Relaxed surfaces of Fe3Ir (Fm-3m)

Miller indices refer to the conventional cell with roughly a = 5.9 Å. A slab's termination, or an adsorbate's site, needn't be the most stable one. Unless it was free, the lattice is the bulk crystal's, which may come from another functional.

A (110) slab with O added as an adsorbate (Fe30Ir10O, net moment 94.8 μB), relaxed in RPBE with the first 24 atoms held:
41
Lattice="4.2057 5.9478 0 -4.2057 5.9478 0 0 0 22.7315" pbc="T T F"
Fe 0 0 5.948
Fe -2.103 4.454 5.907
Fe 2.103 4.454 5.907
Fe 0 5.948 5.948
Fe -2.103 7.442 5.907
Fe 2.103 7.442 5.907
Ir 0 2.974 5.988
Ir 0 8.922 5.988
Fe 0 1.481 8.014
Fe -2.103 2.974 8.017
Fe 2.103 2.974 8.017
Fe 0 4.467 8.014
Ir -2.103 5.948 7.993
Ir 2.103 5.948 7.993
Fe 0 7.429 8.014
Fe 0 10.414 8.014
Fe 0 0 10.116
Ir 0 2.974 10.116
Fe -2.103 4.458 10.116
Fe 2.103 4.458 10.116
Fe 0 5.948 10.116
Fe -2.103 7.438 10.116
Fe 2.103 7.438 10.116
Ir 0 8.922 10.116
Fe -0.004 1.481 12.219
Fe 2.094 2.965 12.219
Fe -0.006 4.475 12.208
Ir -2.109 5.948 12.227
Ir 2.109 5.948 12.236
Fe -0.006 7.421 12.208
Fe 2.094 8.93 12.219
Fe -0.004 10.415 12.219
Ir -0.05 3.003 14.214
Ir -0.05 8.893 14.214
Fe 2.075 4.445 14.313
Fe 0.016 5.948 14.253
Fe 4.129 5.948 14.345
Fe 2.075 7.45 14.313
Fe -2.142 4.448 14.43
Fe -2.142 7.448 14.43
O -2.731 5.948 15.469

A (110) slab with O added as an adsorbate (Fe30Ir10O, net moment 94.9 μB), relaxed in RPBE with the first 24 atoms held:
41
Lattice="4.2057 5.9478 0 -4.2057 5.9478 0 0 0 22.7315" pbc="T T F"
Fe 0 0 5.948
Fe -2.103 4.454 5.907
Fe 2.103 4.454 5.907
Fe 0 5.948 5.948
Fe -2.103 7.442 5.907
Fe 2.103 7.442 5.907
Ir 0 2.974 5.988
Ir 0 8.922 5.988
Fe 0 1.481 8.014
Fe -2.103 2.974 8.017
Fe 2.103 2.974 8.017
Fe 0 4.467 8.014
Ir -2.103 5.948 7.993
Ir 2.103 5.948 7.993
Fe 0 7.429 8.014
Fe 0 10.414 8.014
Fe 0 0 10.116
Ir 0 2.974 10.116
Fe -2.103 4.458 10.116
Fe 2.103 4.458 10.116
Fe 0 5.948 10.116
Fe -2.103 7.438 10.116
Fe 2.103 7.438 10.116
Ir 0 8.922 10.116
Fe -0.006 1.47 12.219
Fe -2.103 2.979 12.216
Fe 0.006 4.477 12.219
Ir -2.103 5.948 12.243
Ir 2.103 5.948 12.209
Fe 0.006 7.418 12.219
Fe -2.103 8.917 12.216
Fe -0.006 10.425 12.219
Ir 0 2.974 14.212
Ir 0 8.922 14.212
Fe -2.103 4.477 14.322
Fe -2.103 7.419 14.322
Fe 2.103 4.373 14.377
Fe 0.062 5.948 14.355
Fe 4.144 5.948 14.355
Fe 2.103 7.522 14.377
O 2.103 5.948 15.407

A (110) slab with CO added as an adsorbate (CFe30Ir10O, net moment 93.7 μB), relaxed in RPBE with the first 24 atoms held:
42
Lattice="4.2057 5.9478 0 -4.2057 5.9478 0 0 0 22.7315" pbc="T T F"
Fe 0 0 5.948
Fe -2.103 4.454 5.907
Fe 2.103 4.454 5.907
Fe 0 5.948 5.948
Fe -2.103 7.442 5.907
Fe 2.103 7.442 5.907
Ir 0 2.974 5.988
Ir 0 8.922 5.988
Fe 0 1.481 8.014
Fe -2.103 2.974 8.017
Fe 2.103 2.974 8.017
Fe 0 4.467 8.014
Ir -2.103 5.948 7.993
Ir 2.103 5.948 7.993
Fe 0 7.429 8.014
Fe 0 10.414 8.014
Fe 0 0 10.116
Ir 0 2.974 10.116
Fe -2.103 4.458 10.116
Fe 2.103 4.458 10.116
Fe 0 5.948 10.116
Fe -2.103 7.438 10.116
Fe 2.103 7.438 10.116
Ir 0 8.922 10.116
Fe 0 1.494 12.215
Fe -2.103 2.974 12.22
Fe 2.102 2.974 12.22
Fe -0.001 4.476 12.217
Ir -2.114 5.948 12.242
Ir 2.113 5.948 12.241
Fe -0.001 7.42 12.217
Fe -0.001 10.402 12.215
Fe -0.001 0.001 14.247
Ir -0.001 3.026 14.229
Ir -0.001 8.871 14.229
Fe -0.001 5.948 14.274
Fe -2.139 4.463 14.359
Fe 2.137 4.463 14.358
Fe -2.139 7.433 14.358
Fe 2.136 7.434 14.357
C 4.195 5.952 16.031
O 4.191 5.953 17.202

A (110) slab with OH added as an adsorbate (Fe24HIr8O, net moment 76.4 μB), relaxed in RPBE with the first 16 atoms held:
34
Lattice="4.2057 5.9478 0 -4.2057 5.9478 0 0 0 20.6286" pbc="T T F"
Fe -2.103 4.45 5.904
Fe 2.103 4.45 5.904
Fe -2.103 7.446 5.904
Fe 2.103 7.446 5.904
Fe 0 0 5.957
Ir 0 2.974 5.989
Fe 0 5.948 5.957
Ir 0 8.922 5.989
Fe 0 1.482 8.015
Fe -2.103 2.974 8.006
Fe 2.103 2.974 8.006
Fe 0 4.466 8.015
Ir -2.103 5.948 7.985
Ir 2.103 5.948 7.985
Fe 0 7.43 8.015
Fe 0 10.414 8.015
Fe -2.094 4.445 10.1
Fe 2.106 4.45 10.114
Fe 0.008 5.943 10.118
Fe -4.197 5.953 10.118
Fe -2.1 7.446 10.114
Fe 2.112 7.451 10.1
Ir -0.004 8.922 10.13
Ir 0.01 2.974 10.165
Ir -2.065 5.921 12.11
Ir 2.14 5.975 12.11
Fe 2.071 8.922 12.148
Fe 0.019 7.415 12.199
Fe -2.032 8.922 12.211
Fe 0.019 10.428 12.199
Fe 0.032 1.406 12.316
Fe 0.032 4.541 12.316
O 0.594 2.974 13.577
H 0.736 2.973 14.538
